Relaxed structures: FrLi2As

Films of FrLi2As with (010) faces were cut to different thicknesses. Each has the bulk's composition, and bare surfaces. Indices refer to the conventional cell of the ordered crystal (Pmmn). The in-plane lattice was held at the bulk's, and all atoms relaxed.

FrLi2As (Pmmn), relaxed in PBEsol (our DFT code):
{"group": "Pmmn", "origin": 2, "cell": {"a": 4.477, "b": 7.018, "c": 6.791}, "sites": [["As", "2b", 0.25, 0.75, 0.3739], ["Fr", "2a", 0.25, 0.25, 0.0936], ["Li", "4e", 0.25, 0.0645, 0.5777]]}

FrLi2As (Pmmn), relaxed in r2SCAN (our DFT code):
{"group": "Pmmn", "origin": 2, "cell": {"a": 4.506, "b": 7.103, "c": 6.926}, "sites": [["As", "2b", 0.25, 0.75, 0.3803], ["Fr", "2a", 0.25, 0.25, 0.0924], ["Li", "4e", 0.25, 0.0658, 0.5744]]}

FrLi2As (Pmmn), relaxed in BLYP (VASP):
{"group": "Pmmn", "origin": 2, "cell": {"a": 4.585, "b": 7.418, "c": 7.1}, "sites": [["As", "2b", 0.25, 0.75, 0.3966], ["Fr", "2a", 0.25, 0.25, 0.0897], ["Li", "4e", 0.25, 0.0706, 0.5655]]}

FrLi2As (Pmmn), relaxed in r2SCAN+D3(BJ)+SOC (our DFT code):
{"group": "Pmmn", "origin": 2, "cell": {"a": 4.464, "b": 7.02, "c": 6.838}, "sites": [["As", "2b", 0.25, 0.75, 0.377], ["Fr", "2a", 0.25, 0.25, 0.0928], ["Li", "4e", 0.25, 0.065, 0.5762]]}

The (010) surface of FrLi2As (Pmmn), 7.0 Å film, relaxed in HSE06 (our DFT code):
8
Lattice="6.8782 0 0 0 4.4978 0 0 0 19.1182" pbc="T T F"
Li 2.567 0 6.678
Fr 6.092 0 7.591
As 2.544 2.249 7.802
Li 2.869 0 9.179
Li 4.01 2.249 9.939
As 4.334 0 11.317
Fr 0.786 2.249 11.528
Li 4.311 2.249 12.441

The (010) surface of FrLi2As (Pmmn), 7.0 Å film, relaxed in PBEsol (our DFT code):
8
Lattice="6.7919 0 0 0 4.4774 0 0 0 19.1182" pbc="T T F"
Li 2.512 0 6.679
Fr 6.002 0 7.641
As 2.469 2.239 7.832
Li 2.804 0 9.19
Li 3.988 2.239 9.928
As 4.323 0 11.286
Fr 0.79 2.239 11.477
Li 4.28 2.239 12.44

The (010) surface of FrLi2As (Pmmn), 7.0 Å film, relaxed in r2SCAN (our DFT code):
8
Lattice="6.9069 0 0 0 4.5054 0 0 0 19.1182" pbc="T T F"
Li 2.573 0 6.67
Fr 6.117 0 7.591
As 2.554 2.253 7.808
Li 2.88 0 9.18
Li 4.027 2.253 9.939
As 4.353 0 11.31
Fr 0.79 2.253 11.528
Li 4.334 2.253 12.448

The (010) surface of FrLi2As (Pmmn), 7.0 Å film, relaxed in BLYP (VASP):
8
Lattice="7.0851 0 0 0 4.5857 0 0 0 19.1182" pbc="T T F"
Li 2.7 0 6.65
Fr 6.315 0 7.431
As 2.698 2.293 7.738
Li 2.989 0 9.169
Li 4.096 2.293 9.949
As 4.387 0 11.38
Fr 0.77 2.293 11.687
Li 4.386 2.293 12.468

The (010) surface of FrLi2As (Pmmn), 7.0 Å film, relaxed in r2SCAN+D3(BJ)+SOC (our DFT code):
8
Lattice="6.8341 0 0 0 4.4646 0 0 0 19.1182" pbc="T T F"
Li 2.553 0 6.665
Fr 6.055 0 7.602
As 2.524 2.232 7.815
Li 2.837 0 9.179
Li 3.997 2.232 9.939
As 4.31 0 11.304
Fr 0.779 2.232 11.516
Li 4.281 2.232 12.453

The (010) surface of FrLi2As (Pmmn), 14.1 Å film, relaxed in HSE06 (our DFT code):
16
Lattice="6.8782 0 0 0 4.4978 0 0 0 26.1441" pbc="T T F"
Li 2.55 0 6.629
Fr 6.048 0 7.495
As 2.584 2.249 7.744
Li 2.888 0 9.128
Li 3.957 2.249 9.993
As 4.275 0 11.297
Fr 0.609 2.249 11.266
Li 3.943 2.249 12.603
Li 2.935 0 13.541
As 2.603 2.249 14.847
Fr 6.269 0 14.878
Li 2.921 0 16.151
Li 3.99 2.249 17.016
As 4.294 0 18.4
Fr 0.83 2.249 18.649
Li 4.328 2.249 19.515

The (010) surface of FrLi2As (Pmmn), 14.1 Å film, relaxed in PBEsol (our DFT code):
16
Lattice="6.7919 0 0 0 4.4774 0 0 0 26.1441" pbc="T T F"
Li 2.505 0 6.691
Fr 5.967 0 7.628
As 2.517 2.239 7.837
Li 2.818 0 9.206
Li 3.939 2.239 10.032
As 4.278 0 11.329
Fr 0.613 2.239 11.305
Li 3.932 2.239 12.634
Li 2.86 0 13.51
Fr 6.178 0 14.839
As 2.514 2.239 14.815
Li 2.853 0 16.112
Li 3.974 2.239 16.938
As 4.275 0 18.307
Fr 0.825 2.239 18.516
Li 4.287 2.239 19.453

The (010) surface of FrLi2As (Pmmn), 14.1 Å film, relaxed in r2SCAN (our DFT code):
16
Lattice="6.9069 0 0 0 4.5054 0 0 0 26.1441" pbc="T T F"
Li 2.568 0 6.617
Fr 6.085 0 7.505
As 2.599 2.253 7.75
Li 2.902 0 9.127
Li 3.976 2.253 9.991
As 4.289 0 11.298
Fr 0.608 2.253 11.27
Li 3.962 2.253 12.607
Li 2.945 0 13.537
As 2.618 2.253 14.846
Fr 6.299 0 14.874
Li 2.931 0 16.153
Li 4.005 2.253 17.017
As 4.308 0 18.394
Fr 0.822 2.253 18.639
Li 4.339 2.253 19.527

The (010) surface of FrLi2As (Pmmn), 14.1 Å film, relaxed in BLYP (VASP):
16
Lattice="7.0851 0 0 0 4.5857 0 0 0 26.1441" pbc="T T F"
Li 2.668 0 6.485
Fr 6.25 0 7.081
As 2.759 2.293 7.55
Li 3.061 0 8.987
Li 4.057 2.293 9.916
Fr 0.578 2.293 11.136
As 4.314 0 11.241
Li 4.011 2.293 12.566
Li 3.074 0 13.578
As 2.771 2.293 14.903
Fr 6.507 0 15.008
Li 3.028 0 16.228
Li 4.024 2.293 17.157
As 4.326 0 18.594
Fr 0.835 2.293 19.063
Li 4.417 2.293 19.659

The (010) surface of FrLi2As (Pmmn), 14.1 Å film, relaxed in r2SCAN+D3(BJ)+SOC (our DFT code):
16
Lattice="6.8341 0 0 0 4.4646 0 0 0 26.1441" pbc="T T F"
Li 2.54 0 6.661
Fr 6.024 0 7.583
As 2.554 2.232 7.807
Li 2.855 0 9.173
Li 3.95 2.232 10.022
As 4.268 0 11.319
Fr 0.608 2.232 11.297
Li 3.937 2.232 12.621
Li 2.897 0 13.523
Fr 6.226 0 14.847
As 2.566 2.232 14.825
Li 2.884 0 16.122
Li 3.979 2.232 16.971
As 4.28 0 18.337
Fr 0.81 2.232 18.561
Li 4.294 2.232 19.483

The (010) surface of FrLi2As (Pmmn), 17.6 Å film, relaxed in HSE06 (our DFT code):
20
Lattice="6.8782 0 0 0 4.4978 0 0 0 29.657" pbc="T T F"
Li 2.607 0 6.599
Fr 6.106 0 7.462
As 2.641 2.249 7.714
Li 2.947 0 9.098
Li 4.02 2.249 9.962
Fr 0.671 2.249 11.233
As 4.336 0 11.266
Li 3.998 2.249 12.571
Li 2.997 0 13.521
Fr 6.309 0 14.829
As 2.691 2.249 14.829
Li 2.997 0 16.136
Li 3.998 2.249 17.086
As 4.336 0 18.391
Fr 0.671 2.249 18.424
Li 4.02 2.249 19.695
Li 2.947 0 20.559
As 2.641 2.249 21.943
Fr 6.106 0 22.195
Li 2.607 0 23.058

The (010) surface of FrLi2As (Pmmn), 17.6 Å film, relaxed in PBEsol (our DFT code):
20
Lattice="6.7919 0 0 0 4.4774 0 0 0 29.657" pbc="T T F"
Li 2.564 0 6.693
Fr 6.03 0 7.625
As 2.571 2.239 7.84
Li 2.886 0 9.204
Li 3.999 2.239 10.034
As 4.338 0 11.332
Fr 0.677 2.239 11.309
Li 3.987 2.239 12.633
Li 2.923 0 13.524
Fr 6.219 0 14.829
As 2.6 2.239 14.829
Li 2.923 0 16.133
Li 3.987 2.239 17.024
As 4.338 0 18.325
Fr 0.677 2.239 18.349
Li 3.999 2.239 19.623
Li 2.886 0 20.453
As 2.571 2.239 21.817
Fr 6.03 0 22.032
Li 2.564 0 22.964

The (010) surface of FrLi2As (Pmmn), 17.6 Å film, relaxed in r2SCAN (our DFT code):
20
Lattice="6.9069 0 0 0 4.5054 0 0 0 29.657" pbc="T T F"
Li 2.623 0 6.588
Fr 6.14 0 7.474
As 2.652 2.253 7.722
Li 2.96 0 9.098
Li 4.035 2.253 9.961
Fr 0.669 2.253 11.239
As 4.347 0 11.268
Li 4.014 2.253 12.575
Li 3.006 0 13.519
Fr 6.338 0 14.829
As 2.703 2.253 14.829
Li 3.006 0 16.138
Li 4.014 2.253 17.082
As 4.347 0 18.389
Fr 0.669 2.253 18.418
Li 4.035 2.253 19.696
Li 2.96 0 20.559
As 2.652 2.253 21.935
Fr 6.14 0 22.183
Li 2.623 0 23.069

The (010) surface of FrLi2As (Pmmn), 17.6 Å film, relaxed in BLYP (VASP):
20
Lattice="7.0851 0 0 0 4.5857 0 0 0 29.657" pbc="T T F"
Li 2.716 0 6.383
Fr 6.297 0 6.959
As 2.818 2.293 7.445
Li 3.121 0 8.884
Li 4.107 2.293 9.824
Fr 0.627 2.293 11.003
As 4.354 0 11.147
Li 4.039 2.293 12.475
Li 3.108 0 13.503
Fr 6.523 0 14.829
As 2.842 2.293 14.829
Li 3.108 0 16.154
Li 4.039 2.293 17.182
As 4.354 0 18.51
Fr 0.627 2.293 18.654
Li 4.107 2.293 19.833
Li 3.121 0 20.773
As 2.818 2.293 22.212
Fr 6.297 0 22.698
Li 2.716 0 23.274

The (010) surface of FrLi2As (Pmmn), 17.6 Å film, relaxed in r2SCAN+D3(BJ)+SOC (our DFT code):
20
Lattice="6.8341 0 0 0 4.4646 0 0 0 29.657" pbc="T T F"
Li 2.594 0 6.662
Fr 6.08 0 7.581
As 2.609 2.232 7.808
Li 2.912 0 9.173
Li 4.01 2.232 10.02
As 4.328 0 11.317
Fr 0.667 2.232 11.296
Li 3.99 2.232 12.617
Li 2.954 0 13.528
Fr 6.265 0 14.829
As 2.641 2.232 14.829
Li 2.954 0 16.129
Li 3.99 2.232 17.04
As 4.328 0 18.34
Fr 0.667 2.232 18.362
Li 4.01 2.232 19.637
Li 2.912 0 20.484
As 2.609 2.232 21.849
Fr 6.08 0 22.076
Li 2.594 0 22.995
